Relaxed surfaces of GeSe2 (P42/nmc)

Miller indices refer to the conventional cell with roughly a = 3.6 Å, c = 11.1 Å. A slab's termination, or an adsorbate's site, needn't be the most stable one. Unless it was free, the lattice is the bulk crystal's, which may come from another functional.

A (001) slab (2 Ge and 4 Se atoms), relaxed in r2SCAN+rVV10:
6
Lattice="3.644 0 0 0 3.644 0 0 0 22.4485" pbc="T T F"
Se 2.733 2.733 6.83
Ge 0.911 2.733 8.348
Se 0.911 0.911 9.87
Se 2.733 2.733 12.579
Ge 2.733 0.911 14.101
Se 0.911 0.911 15.619

A (001) slab (4 Ge and 8 Se atoms), relaxed in r2SCAN+rVV10 with the first 6 atoms held:
12
Lattice="3.644 0 0 0 3.644 0 0 0 33.5098" pbc="T T F"
Se 2.733 2.733 12.481
Ge 2.733 0.911 13.99
Se 0.911 0.911 15.499
Se 2.733 2.733 18.011
Ge 0.911 2.733 19.52
Se 0.911 0.911 21.029
Se 2.733 2.733 6.754
Ge 0.911 2.733 8.272
Se 0.911 0.911 9.793
Se 2.733 2.733 23.717
Ge 2.733 0.911 25.238
Se 0.911 0.911 26.756
